Relaxed structures from a DFT study of BH2OC(CH3)(CHC(CH3)(O)) adsorbed on Mo(321)

They can include metastable forms and reference structures, such as a clean host or a free molecule. Learned potentials proposed many of the starting structures, and made any amorphous part.

A slab (BC5H9Mo66O2), relaxed in rev-vdW-DF2 with the first 30 atoms held:
83
Lattice="9.9571 0 0 -1.9914 11.1768 0 0 0 25" pbc="T T F"
Mo 0 0 6
Mo 7.966 1.863 6
Mo 5.974 3.726 6
Mo 3.983 5.588 6
Mo 1.991 7.451 6
Mo 0 9.314 6
Mo 2.987 0.532 6.841
Mo 0.996 2.395 6.841
Mo 8.961 4.258 6.841
Mo 6.97 6.121 6.841
Mo 4.978 7.983 6.841
Mo 2.987 9.846 6.841
Mo 5.974 1.065 7.683
Mo 3.983 2.927 7.683
Mo 1.991 4.79 7.683
Mo 0 6.653 7.683
Mo 7.966 8.516 7.683
Mo 5.974 10.379 7.683
Mo 8.961 1.597 8.525
Mo 6.97 3.46 8.525
Mo 4.978 5.322 8.525
Mo 2.987 7.185 8.525
Mo 0.996 9.048 8.525
Mo -0.996 10.911 8.525
Mo 3.983 0.266 9.366
Mo 1.991 2.129 9.366
Mo 0 3.992 9.366
Mo 7.966 5.854 9.366
Mo 5.974 7.717 9.366
Mo 3.983 9.58 9.366
Mo 6.994 0.793 10.214
Mo 5.008 2.651 10.221
Mo 3.01 4.517 10.212
Mo 1.006 6.373 10.213
Mo -0.986 8.241 10.209
Mo 6.986 10.121 10.22
Mo 0.038 1.304 11.058
Mo 8.017 3.165 11.084
Mo 6.016 5.029 11.078
Mo 4.016 6.888 11.061
Mo 2.024 8.749 11.052
Mo 0.039 10.634 11.063
Mo 3.036 1.862 11.891
Mo 1.032 3.7 11.911
Mo -0.985 5.6 11.94
Mo 6.976 7.444 11.873
Mo 4.989 9.298 11.874
Mo 3.021 11.156 11.913
Mo 0.037 7.989 12.727
Mo 7.999 9.793 12.722
Mo 8.006 0.499 12.849
Mo 6.011 2.393 12.774
Mo 3.991 4.247 12.774
Mo 1.996 6.092 12.774
Mo 0.985 1.039 13.54
Mo 8.96 3.031 13.498
Mo 6.939 4.799 13.482
Mo 4.963 6.665 13.479
Mo 2.973 8.514 13.468
Mo 0.987 10.379 13.457
Mo 3.979 1.589 14.221
Mo 1.978 3.431 14.232
Mo 5.907 8.977 14.23
Mo 3.86 10.887 14.242
Mo -0.019 5.3 14.314
Mo 7.914 7.266 14.383
H 8.232 0.582 14.774
B 7.375 11.02 14.789
H 0.343 0.644 15.276
O 7.075 9.976 15.823
H -0.113 10.075 15.794
O -0.702 6.427 15.962
C 8.04 8.891 16.025
H 7.629 4.34 16.485
C 7.991 6.456 16.505
C -0.583 9.377 16.514
C 7.394 7.733 16.601
H 0.095 8.529 16.668
H 6.368 7.798 16.982
C 7.443 5.215 17.13
H 6.362 5.307 17.3
H -0.704 9.925 17.467
H 7.937 5.029 18.099

A slab (BC5H9Mo66O2), relaxed in rev-vdW-DF2 with the first 30 atoms held:
83
Lattice="9.9571 0 0 -1.9914 11.1768 0 0 0 25" pbc="T T F"
Mo 0 0 6
Mo 7.966 1.863 6
Mo 5.974 3.726 6
Mo 3.983 5.588 6
Mo 1.991 7.451 6
Mo 0 9.314 6
Mo 2.987 0.532 6.841
Mo 0.996 2.395 6.841
Mo 8.961 4.258 6.841
Mo 6.97 6.121 6.841
Mo 4.978 7.983 6.841
Mo 2.987 9.846 6.841
Mo 5.974 1.065 7.683
Mo 3.983 2.927 7.683
Mo 1.991 4.79 7.683
Mo 0 6.653 7.683
Mo 7.966 8.516 7.683
Mo 5.974 10.379 7.683
Mo 8.961 1.597 8.525
Mo 6.97 3.46 8.525
Mo 4.978 5.322 8.525
Mo 2.987 7.185 8.525
Mo 0.996 9.048 8.525
Mo -0.996 10.911 8.525
Mo 3.983 0.266 9.366
Mo 1.991 2.129 9.366
Mo 0 3.992 9.366
Mo 7.966 5.854 9.366
Mo 5.974 7.717 9.366
Mo 3.983 9.58 9.366
Mo 6.992 0.801 10.221
Mo 5.003 2.666 10.207
Mo 3.004 4.522 10.216
Mo 1.016 6.387 10.222
Mo -0.983 8.245 10.222
Mo 6.979 10.102 10.199
Mo 0.034 10.617 11.049
Mo 0.046 1.3 11.079
Mo 8.01 3.165 11.069
Mo 6.018 5.032 11.064
Mo 4.026 6.896 11.062
Mo 2.025 8.767 11.062
Mo 5.01 0.009 11.832
Mo 3.027 1.832 11.91
Mo 1.031 3.697 11.904
Mo -0.967 5.566 11.917
Mo 6.994 7.444 11.918
Mo 4.97 9.331 11.87
Mo 7.948 0.494 12.766
Mo 5.984 2.356 12.766
Mo 4.005 4.241 12.755
Mo 2.016 6.107 12.766
Mo 0.022 7.96 12.778
Mo 7.968 9.823 12.774
Mo 3.022 8.56 13.448
Mo 0.957 1.125 13.514
Mo 8.92 2.938 13.489
Mo 6.941 4.814 13.479
Mo 4.977 6.647 13.478
Mo 1.036 10.36 13.511
Mo 3.971 1.586 14.206
Mo 1.957 3.44 14.226
Mo -0.014 5.272 14.224
Mo 8.002 7.201 14.32
Mo 5.89 8.963 14.339
Mo 4.045 10.94 14.411
H -1.68 10.506 14.524
B -0.754 9.481 14.76
H 0.326 10.069 15.24
O -1.24 8.702 15.903
C 7.309 8.539 16.205
H 7.057 10.725 16.197
C 6.534 9.768 16.304
O 4.571 11.12 16.291
C 5.1 9.848 16.4
H 7.705 6.495 16.86
H 4.383 7.83 16.861
H 3.164 9.114 16.948
C 7.223 7.421 17.227
C 4.216 8.875 17.154
H 6.186 7.177 17.472
H 7.751 7.724 18.148
H 4.392 8.968 18.241

A slab (BC5H9Mo66O2), relaxed in rev-vdW-DF2 with the first 30 atoms held:
83
Lattice="9.9571 0 0 -1.9914 11.1768 0 0 0 25" pbc="T T F"
Mo 0 0 6
Mo 7.966 1.863 6
Mo 5.974 3.726 6
Mo 3.983 5.588 6
Mo 1.991 7.451 6
Mo 0 9.314 6
Mo 2.987 0.532 6.841
Mo 0.996 2.395 6.841
Mo 8.961 4.258 6.841
Mo 6.97 6.121 6.841
Mo 4.978 7.983 6.841
Mo 2.987 9.846 6.841
Mo 5.974 1.065 7.683
Mo 3.983 2.927 7.683
Mo 1.991 4.79 7.683
Mo 0 6.653 7.683
Mo 7.966 8.516 7.683
Mo 5.974 10.379 7.683
Mo 8.961 1.597 8.525
Mo 6.97 3.46 8.525
Mo 4.978 5.322 8.525
Mo 2.987 7.185 8.525
Mo 0.996 9.048 8.525
Mo -0.996 10.911 8.525
Mo 3.983 0.266 9.366
Mo 1.991 2.129 9.366
Mo 0 3.992 9.366
Mo 7.966 5.854 9.366
Mo 5.974 7.717 9.366
Mo 3.983 9.58 9.366
Mo 6.982 0.785 10.216
Mo 5.003 2.653 10.23
Mo 3.012 4.514 10.22
Mo 1.019 6.384 10.208
Mo -0.968 8.254 10.216
Mo 6.991 10.102 10.216
Mo 0.017 1.296 11.031
Mo 8.01 3.165 11.07
Mo 6.01 5.029 11.069
Mo 4.017 6.888 11.064
Mo 2.032 8.774 11.081
Mo 0.033 10.627 11.055
Mo 4.987 0.007 11.935
Mo 2.996 1.853 11.906
Mo 1.021 3.705 11.891
Mo -0.956 5.579 11.889
Mo 7.009 7.424 11.891
Mo 5.016 9.29 11.896
Mo 8.013 0.519 12.74
Mo 6.013 2.363 12.758
Mo 4.02 4.194 12.791
Mo 2.023 6.106 12.764
Mo 0.039 7.99 12.765
Mo 8.004 9.825 12.763
Mo 0.994 1.071 13.478
Mo 8.95 2.986 13.456
Mo 6.939 4.801 13.474
Mo 4.953 6.652 13.475
Mo 2.99 8.495 13.487
Mo 1.033 10.37 13.592
Mo -0.038 5.345 14.224
Mo 7.945 7.146 14.207
Mo 5.957 9.013 14.214
Mo 1.93 3.549 14.281
Mo 4.039 10.854 14.284
Mo 3.859 1.588 14.392
H 0.715 0.906 15.395
B 1.776 1.606 15.579
O 5.48 1.132 15.749
C 1.024 10.67 15.871
H 1.526 2.742 16.094
H -1.054 10.083 16.224
O 2.852 0.933 16.26
C 2.384 10.251 16.27
H 0.133 8.78 16.39
C 3.468 11.123 16.448
C -0.044 9.848 16.584
H 2.479 9.261 16.729
H 7.501 0.175 17.091
C 4.557 10.946 17.462
H 4.684 9.883 17.714
H 0.007 10.029 17.674
H 6.287 0.312 18.387

A slab (BC5H9Mo66O2), relaxed in rev-vdW-DF2 with the first 30 atoms held:
83
Lattice="9.9571 0 0 -1.9914 11.1768 0 0 0 25" pbc="T T F"
Mo 0 0 6
Mo 7.966 1.863 6
Mo 5.974 3.726 6
Mo 3.983 5.588 6
Mo 1.991 7.451 6
Mo 0 9.314 6
Mo 2.987 0.532 6.841
Mo 0.996 2.395 6.841
Mo 8.961 4.258 6.841
Mo 6.97 6.121 6.841
Mo 4.978 7.983 6.841
Mo 2.987 9.846 6.841
Mo 5.974 1.065 7.683
Mo 3.983 2.927 7.683
Mo 1.991 4.79 7.683
Mo 0 6.653 7.683
Mo 7.966 8.516 7.683
Mo 5.974 10.379 7.683
Mo 8.961 1.597 8.525
Mo 6.97 3.46 8.525
Mo 4.978 5.322 8.525
Mo 2.987 7.185 8.525
Mo 0.996 9.048 8.525
Mo -0.996 10.911 8.525
Mo 3.983 0.266 9.366
Mo 1.991 2.129 9.366
Mo 0 3.992 9.366
Mo 7.966 5.854 9.366
Mo 5.974 7.717 9.366
Mo 3.983 9.58 9.366
Mo 6.996 0.783 10.221
Mo 5 2.648 10.215
Mo 3.008 4.518 10.218
Mo 1.019 6.383 10.216
Mo -0.975 8.243 10.208
Mo 6.994 10.108 10.211
Mo 0.041 1.31 11.068
Mo 8.001 3.166 11.063
Mo 5.999 5.046 11.068
Mo 4.018 6.903 11.08
Mo 2.031 8.74 11.053
Mo 0.053 10.613 11.067
Mo -0.983 5.572 11.845
Mo 3.028 1.844 11.908
Mo 1.018 3.699 11.9
Mo 7.034 7.452 11.886
Mo 5.008 9.28 11.925
Mo 3.019 11.119 11.907
Mo 2.032 6.099 12.733
Mo 8.031 9.869 12.749
Mo 7.979 0.495 12.775
Mo 6.016 2.372 12.765
Mo 4.01 4.227 12.764
Mo 0.031 7.958 12.751
Mo 0.978 1.081 13.494
Mo 8.948 2.938 13.475
Mo 6.969 4.813 13.464
Mo 0.976 10.392 13.464
Mo 5.037 6.629 13.595
Mo 2.924 8.48 13.631
Mo 3.982 1.561 14.239
Mo -0.049 5.324 14.225
Mo 7.995 7.184 14.23
Mo 6.04 9.012 14.233
Mo 2.015 3.44 14.261
Mo 3.879 10.934 14.252
B 1.97 5.606 15.317
O 3.52 9.301 15.542
C 4.314 6.336 15.67
O 2.908 6.618 15.664
H 0.82 6.011 15.788
H 2.228 4.453 15.87
C 5.124 7.525 15.996
H 4.344 4.182 16.07
C 4.744 8.907 16.097
C 4.707 5.126 16.5
H 5.804 5.056 16.549
H 6.008 7.28 16.595
H 5.085 10.798 17.101
C 5.162 9.719 17.3
H 4.31 5.226 17.529
H 6.204 9.5 17.576
H 4.518 9.479 18.166

A slab (BC5H9Mo66O2), relaxed in rev-vdW-DF2 with the first 30 atoms held:
83
Lattice="9.9571 0 0 -1.9914 11.1768 0 0 0 25" pbc="T T F"
Mo 0 0 6
Mo 7.966 1.863 6
Mo 5.974 3.726 6
Mo 3.983 5.588 6
Mo 1.991 7.451 6
Mo 0 9.314 6
Mo 2.987 0.532 6.841
Mo 0.996 2.395 6.841
Mo 8.961 4.258 6.841
Mo 6.97 6.121 6.841
Mo 4.978 7.983 6.841
Mo 2.987 9.846 6.841
Mo 5.974 1.065 7.683
Mo 3.983 2.927 7.683
Mo 1.991 4.79 7.683
Mo 0 6.653 7.683
Mo 7.966 8.516 7.683
Mo 5.974 10.379 7.683
Mo 8.961 1.597 8.525
Mo 6.97 3.46 8.525
Mo 4.978 5.322 8.525
Mo 2.987 7.185 8.525
Mo 0.996 9.048 8.525
Mo -0.996 10.911 8.525
Mo 3.983 0.266 9.366
Mo 1.991 2.129 9.366
Mo 0 3.992 9.366
Mo 7.966 5.854 9.366
Mo 5.974 7.717 9.366
Mo 3.983 9.58 9.366
Mo 6.99 0.801 10.215
Mo 4.994 2.657 10.2
Mo 3.004 4.521 10.213
Mo 1.008 6.374 10.216
Mo -0.98 8.24 10.22
Mo 6.992 10.108 10.215
Mo 6.012 5.02 11.049
Mo 0.031 1.317 11.07
Mo 7.995 3.202 11.089
Mo 4.017 6.898 11.058
Mo 2.032 8.764 11.07
Mo 0.033 10.618 11.07
Mo 3.021 1.838 11.876
Mo 1.04 3.716 11.886
Mo -0.952 5.584 11.929
Mo 6.981 7.42 11.877
Mo 5.02 9.301 11.901
Mo 3.019 11.144 11.904
Mo 6.003 2.378 12.737
Mo 3.987 4.254 12.709
Mo 7.989 0.511 12.773
Mo 2.025 6.127 12.765
Mo 0.012 7.962 12.767
Mo 7.982 9.804 12.78
Mo 0.998 1.08 13.476
Mo 4.964 6.701 13.466
Mo 2.963 8.566 13.493
Mo 0.941 10.382 13.485
Mo 8.988 2.924 13.558
Mo 6.832 4.802 13.698
Mo 4.022 1.6 14.228
Mo 2.01 3.472 14.201
Mo 5.992 8.997 14.238
Mo 3.973 10.894 14.233
Mo 0.094 5.294 14.278
Mo 7.885 7.179 14.325
B 5.867 2.928 15.031
H 5.8 4.255 15.125
H 4.707 2.767 15.606
C 8.636 3.928 15.68
C 8.165 2.572 15.825
O -1.048 6.253 15.832
O 6.824 2.31 15.916
C 7.868 5.223 15.85
H -0.309 4.019 16.163
H 8.757 0.561 16.323
H 0.09 1.771 16.543
C 8.967 1.592 16.643
C 7.051 5.369 17.12
H 6.484 6.311 17.12
H 6.342 4.538 17.232
H 8.687 1.691 17.709
H 7.731 5.37 17.99
